Relaxed structures: Fm-3m Au(111) on P-3m1 AgScSe2(10-10)

7 cells of Au(111) on 2 of AgScSe2(10-10), with [12-3] along [1-21-3]; the film is strained by +1.0% and −1.1% in the plane and +0.1% along its normal. The learned potential PET-MAD placed the film on the substrate, for up to three pairs of terminations. DFT then relaxed up to 6 Å on each side of the interface, with the rest of the substrate held and the rest of the film rigid, and the same atoms of each slab alone.

The interface (Ag14Au35Sc14Se28), relaxed in r2SCAN+rVV10:
91
Lattice="3.8851 6.591 0 -3.8851 6.591 0 0 0 48" pbc="T T F"
Se -1.942 8.192 7.106
Se 1.943 8.192 7.106
Sc -0.001 2.927 8.289
Ag -0.004 6.527 8.347
Sc -0.001 9.518 8.289
Ag -0.004 13.118 8.347
Se -1.944 4.685 9.201
Se 1.941 4.685 9.201
Se 0 1.694 10.585
Se 0 8.285 10.585
Ag -1.945 6.482 11.525
Ag 1.94 6.482 11.525
Sc -1.943 9.883 11.586
Sc 1.942 9.883 11.586
Se 0 4.833 12.698
Se 0 11.424 12.698
Se -1.942 8.349 13.819
Se 1.942 8.349 13.819
Ag 0 0 14.941
Sc 0 3.295 14.941
Ag 0 6.591 14.941
Sc 0 9.886 14.941
Se -1.942 4.833 16.062
Se 1.942 4.833 16.062
Se 0 1.758 17.184
Se 0 8.349 17.184
Sc -1.942 3.295 18.305
Sc 1.943 3.295 18.305
Ag -1.942 6.591 18.305
Ag 1.942 6.591 18.305
Se 0 4.833 19.427
Se 0 11.424 19.427
Se -1.942 8.349 20.549
Se 1.942 8.349 20.549
Ag 0 0 21.67
Sc 0 3.295 21.67
Ag 0 6.591 21.67
Sc 0 9.886 21.67
Se -1.942 4.833 22.792
Se 1.942 4.833 22.792
Se 0 1.758 23.913
Se 0 8.349 23.913
Sc -1.949 3.335 24.98
Sc 1.937 3.321 24.997
Ag -1.937 6.713 25.209
Ag 1.929 6.69 25.168
Se -0.012 4.883 26.021
Se -0.008 11.505 26.024
Se 1.915 8.502 27.333
Se -1.952 8.455 27.404
Sc -0.017 3.533 28.265
Sc -0.018 10.223 28.294
Se 1.858 5.202 28.995
Ag -0.14 0.628 29.086
Se -1.904 5.17 29.148
Ag 0.104 7.437 29.133
Au -0.304 9.402 31.219
Au 0.779 1.922 31.335
Au -1.413 3.718 31.292
Au 1.895 7.562 31.371
Au 1.382 4.686 31.454
Au 0.23 12.25 31.52
Au -0.908 6.661 31.562
Au -0.867 2.232 33.751
Au -0.306 5.002 33.77
Au 2.451 5.983 33.81
Au -2.549 6.928 33.842
Au 0.261 7.866 33.806
Au -1.952 9.73 33.761
Au 0.799 10.655 33.762
Au -0.288 0.637 36.145
Au 0.267 3.462 36.145
Au -1.953 5.345 36.145
Au 0.822 6.286 36.145
Au -1.398 8.169 36.145
Au 1.377 9.111 36.145
Au -0.843 10.994 36.145
Au 0.827 1.887 38.517
Au -1.393 3.77 38.517
Au 1.382 4.712 38.517
Au -0.838 6.595 38.517
Au 1.937 7.537 38.517
Au -0.283 9.42 38.517
Au 0.272 12.245 38.517
Au -0.833 2.203 40.947
Au -0.278 5.027 40.947
Au 2.497 5.969 40.947
Au -2.498 6.91 40.947
Au 0.277 7.852 40.947
Au -1.943 9.735 40.947
Au 0.832 10.677 40.947

The strained slab of Fm-3m Au(111) alone (Au35), relaxed in r2SCAN+rVV10:
35
Lattice="3.8851 6.591 0 -3.8851 6.591 0 0 0 23.04" pbc="T T F"
Au 0.723 1.896 6.783
Au -1.497 3.779 6.782
Au 1.278 4.721 6.782
Au -0.942 6.604 6.782
Au 1.833 7.546 6.782
Au -0.387 9.429 6.782
Au 0.168 12.254 6.783
Au -0.92 2.201 9.176
Au -0.365 5.026 9.176
Au 2.41 5.968 9.176
Au -2.585 6.91 9.176
Au 0.19 7.851 9.176
Au -2.03 9.735 9.176
Au 0.745 10.676 9.176
Au -0.334 0.629 11.526
Au 0.221 3.454 11.526
Au -1.999 5.337 11.526
Au 0.776 6.279 11.526
Au -1.444 8.162 11.526
Au 1.331 9.103 11.526
Au -0.889 10.986 11.526
Au 0.781 1.879 13.898
Au -1.439 3.763 13.898
Au 1.336 4.704 13.898
Au -0.884 6.587 13.898
Au 1.891 7.529 13.898
Au -0.329 9.412 13.898
Au 0.226 12.237 13.898
Au -0.879 2.195 16.328
Au -0.324 5.02 16.328
Au 2.451 5.961 16.328
Au -2.544 6.903 16.328
Au 0.231 7.844 16.328
Au -1.989 9.727 16.328
Au 0.786 10.669 16.328
